Relaxed structures: Si0.25Ge0.75/Si0.5Ge0.5 on Si0.5Ge0.5(001)

Each layer is strained to the substrate's lattice, and an alloy is one quasirandom cell.

A superlattice of the two layers (Ge60Si36), relaxed in r2SCAN:
96
Lattice="7.8362 0 0 0 7.8362 0 0 0 33.4566" pbc="T T T"
Ge 7.828 0.005 0.714
Ge 3.924 3.92 0.668
Ge 7.831 3.914 0.705
Ge 3.927 7.835 0.663
Ge 1.973 0.017 2.113
Ge 1.965 3.902 2.108
Ge 5.871 3.946 2.13
Ge 5.863 7.81 2.147
Ge 1.958 5.874 3.513
Si 5.875 5.867 3.536
Ge 1.985 1.963 3.569
Ge 5.851 1.971 3.556
Ge 3.936 5.845 4.923
Ge 7.815 5.872 4.939
Si 3.923 1.991 4.961
Ge 7.831 1.964 4.986
Ge 3.927 0.017 6.305
Si 3.9 3.904 6.33
Si 7.827 7.821 6.332
Si 0.016 3.934 6.353
Si 1.964 3.925 7.684
Ge 5.87 3.948 7.712
Ge 1.938 7.829 7.704
Ge 5.897 7.805 7.735
Ge 1.955 1.99 9.096
Ge 5.882 1.963 9.122
Ge 1.986 5.846 9.116
Si 5.853 5.872 9.139
Ge 0.002 1.969 10.544
Ge 3.917 1.962 10.534
Si 3.94 5.874 10.504
Ge 7.813 5.868 10.515
Ge 3.929 3.956 11.927
Ge 3.922 7.799 11.926
Ge 7.828 3.925 11.968
Ge 7.835 7.831 11.956
Ge 1.971 3.929 13.362
Ge 5.868 3.944 13.395
Ge 1.969 7.826 13.372
Ge 5.87 7.811 13.392
Ge 1.993 1.966 14.793
Ge 5.846 1.963 14.812
Ge 1.957 5.872 14.805
Si 5.878 5.875 14.79
Ge 0.008 1.982 16.211
Si 3.912 1.98 16.212
Ge 3.953 5.854 16.194
Ge 7.801 5.854 16.205
Ge 3.922 0.024 17.594
Ge 7.832 -0.001 17.63
Si 3.923 3.895 17.576
Si 7.832 3.918 17.61
Si 1.97 3.94 18.917
Si 5.867 3.888 18.927
Si 5.865 0.029 18.991
Si 1.971 7.813 18.981
Ge 1.983 1.975 20.31
Si 5.852 1.976 20.313
Si 1.99 5.859 20.299
Ge 5.847 5.86 20.309
Si 3.945 1.99 21.689
Ge 7.805 1.99 21.701
Ge 0.034 5.844 21.691
Si 3.888 5.845 21.688
Ge 3.917 -0.001 23.039
Si 3.917 3.918 23.041
Si 0.001 3.92 23.098
Ge 0.001 7.833 23.101
Ge 1.975 3.888 24.447
Ge 5.862 3.949 24.446
Ge 1.977 0.03 24.509
Ge 5.859 7.804 24.508
Si 1.99 1.979 25.885
Ge 5.848 1.977 25.885
Ge 1.989 5.858 25.886
Si 5.846 5.857 25.887
Ge 0.032 1.993 27.265
Si 3.89 1.992 27.261
Si 3.945 5.843 27.262
Ge 7.805 5.843 27.266
Ge 3.917 0 28.611
Si 3.917 3.918 28.626
Ge 0.001 0.001 28.674
Si 0.001 3.917 28.682
Si 5.857 0.029 30.015
Si 1.975 3.947 29.989
Si 5.861 3.889 29.983
Si 1.979 7.808 30.021
Ge 5.845 5.872 31.35
Ge 1.993 1.964 31.359
Si 5.841 1.965 31.354
Si 1.992 5.872 31.363
Si 3.948 1.963 32.747
Ge 7.802 1.959 32.729
Ge 0.025 5.877 32.736
Si 3.897 5.874 32.741
